Relaxed crystal structures

Ta2VS6 (Cm), relaxed in r2SCAN+rVV10:
{"group": "Cm", "cell": {"a": 5.7, "b": 9.893, "c": 6.417, "beta": 107.26}, "sites": [["Ta", "4b", 0, 0.1667, 0], ["V", "2a", 0.4998, 0, 0.0005], ["S", "2a", 0.7452, 0, 0.7508], ["S", "2a", 0.912, 0, 0.2503], ["S", "4b", 0.2519, 0.1646, 0.7502], ["S", "4b", 0.4191, 0.1647, 0.2508]]}

Ta3VS6 (P6322), relaxed in r2SCAN+rVV10:
{"group": "P6_322", "cell": {"a": 5.744, "c": 12.183}, "sites": [["Ta", "2a", 0, 0, 0], ["Ta", "4f", "1/3", "2/3", 0.9981], ["V", "2c", "1/3", "2/3", 0.25], ["S", "12i", 0.3317, -0.0008, 0.1285]]}

BaVS3 (Cmc21), relaxed in r2SCAN+rVV10:
{"group": "Cmc2_1", "cell": {"a": 6.77, "b": 11.603, "c": 5.705}, "sites": [["Ba", "4a", 0, 0.3359, 0.25], ["V", "4a", 0, 0.0339, -0.0338], ["S", "4a", 0, 0.8141, 0.2536], ["S", "8b", 0.2374, 0.0728, 0.2584]]}

BaVS3 (Cmc21), relaxed in HSE06+D3:
{"group": "Cmc2_1", "cell": {"a": 6.697, "b": 11.419, "c": 5.615}, "sites": [["Ba", "4a", 0, 0.3379, 0.25], ["V", "4a", 0, 0.0353, -0.0317], ["S", "4a", 0, 0.8139, 0.2518], ["S", "8b", 0.2384, 0.0738, 0.2641]]}

Fe3VS4 (P63mc), relaxed in r2SCAN+rVV10:
{"group": "P6_3mc", "cell": {"a": 6.848, "c": 5.811}, "sites": [["V", "2a", 0, 0, 0.015], ["Fe", "6c", 0.4677, 0.5323, 0.0103], ["S", "2b", "1/3", "2/3", 0.7149], ["S", "6c", 0.1664, 0.8336, 0.2723]]}

Fe2VS4 (Cc), relaxed in r2SCAN+rVV10:
{"group": "Cc", "cell": {"a": 6.986, "b": 11.973, "c": 6.55, "beta": 122.31}, "sites": [["Fe", "4a", 0.984, 0.8621, 0], ["Fe", "4a", 0.7425, 0.1055, 0.9527], ["V", "4a", 0.2644, 0.1304, -0.0068], ["S", "4a", 0.127, 0.0381, 0.2329], ["S", "4a", 0.6316, 0.0495, 0.2171], ["S", "4a", 0.8865, 0.7066, 0.7388], ["S", "4a", 0.3881, 0.7091, 0.758]]}

MnV2S4 (Fdd2), relaxed in r2SCAN+rVV10:
{"group": "Fdd2", "cell": {"a": 11.275, "b": 11.721, "c": 7.145}, "sites": [["Mn", "8a", 0, 0, 0], ["V", "16b", 0.0113, 0.2417, 0.7651], ["S", "16b", 0.1093, 0.3353, 0.0177], ["S", "16b", 0.1234, 0.334, 0.5091]]}

Fe3VS4 (Cc), relaxed in r2SCAN+rVV10:
{"group": "Cc", "cell": {"a": 6.888, "b": 11.647, "c": 6.825, "beta": 119.58}, "sites": [["V", "4a", 0, 0.8745, 0], ["Fe", "4a", 0.5381, 0.8698, 0.058], ["Fe", "4a", 0.9391, 0.8792, 0.4503], ["Fe", "4a", 0.512, 0.8791, 0.4609], ["S", "4a", 0.1544, 0.0017, 0.3237], ["S", "4a", 0.6534, 0.0193, 0.3229], ["S", "4a", 0.8266, 0.7528, 0.6614], ["S", "4a", 0.3319, 0.7598, 0.6638]]}

Fe2VS4 (Fdd2), relaxed in r2SCAN+rVV10:
{"group": "Fdd2", "cell": {"a": 10.934, "b": 12.126, "c": 6.96}, "sites": [["V", "8a", 0, 0, 0], ["Fe", "16b", 0.0121, 0.2398, 0.7609], ["S", "16b", 0.118, 0.3297, 0.0143], ["S", "16b", 0.1271, 0.3346, 0.5061]]}

Fe2VS4 (Cc), relaxed in r2SCAN+rVV10:
{"group": "Cc", "cell": {"a": 6.946, "b": 12.214, "c": 6.502, "beta": 122.58}, "sites": [["V", "4a", 0, 0.8729, 0], ["Fe", "4a", 0.2735, 0.1071, 0.0699], ["Fe", "4a", 0.7487, 0.1317, 0.0092], ["S", "4a", 0.1198, 0.2068, 0.2562], ["S", "4a", 0.875, 0.549, 0.7863], ["S", "4a", 0.6251, 0.2096, 0.2637], ["S", "4a", 0.3823, 0.542, 0.7652]]}

Fe2VS4 (Pc), relaxed in r2SCAN+rVV10:
{"group": "Pc", "cell": {"a": 6.826, "b": 6.057, "c": 6.491, "beta": 120.69}, "sites": [["V", "2a", 0.991, -0.2509, 0.982], ["Fe", "2a", 0.4357, 0.7655, -0.0302], ["Fe", "2a", 0.7324, 0.2493, 1.0087], ["S", "2a", 0.0989, 0.4196, 0.2301], ["S", "2a", 0.6082, 0.4176, 0.2558], ["S", "2a", 0.8534, 1.0837, 0.7332], ["S", "2a", 0.3583, 1.0922, 0.7466]]}

Fe2VS4 (Pc), relaxed in r2SCAN+rVV10:
{"group": "Pc", "cell": {"a": 6.944, "b": 6.106, "c": 6.489, "beta": 122.01}, "sites": [["V", "2a", 0.991, 0.753, 0.982], ["Fe", "2a", 0.2821, 0.2842, 0.0548], ["Fe", "2a", 0.7426, 0.2381, 0.9917], ["S", "2a", 0.1212, 0.082, 0.2408], ["S", "2a", 0.6243, 0.0882, 0.2444], ["S", "2a", 0.8806, 0.4159, 0.7505], ["S", "2a", 0.3702, 0.4005, 0.7636]]}
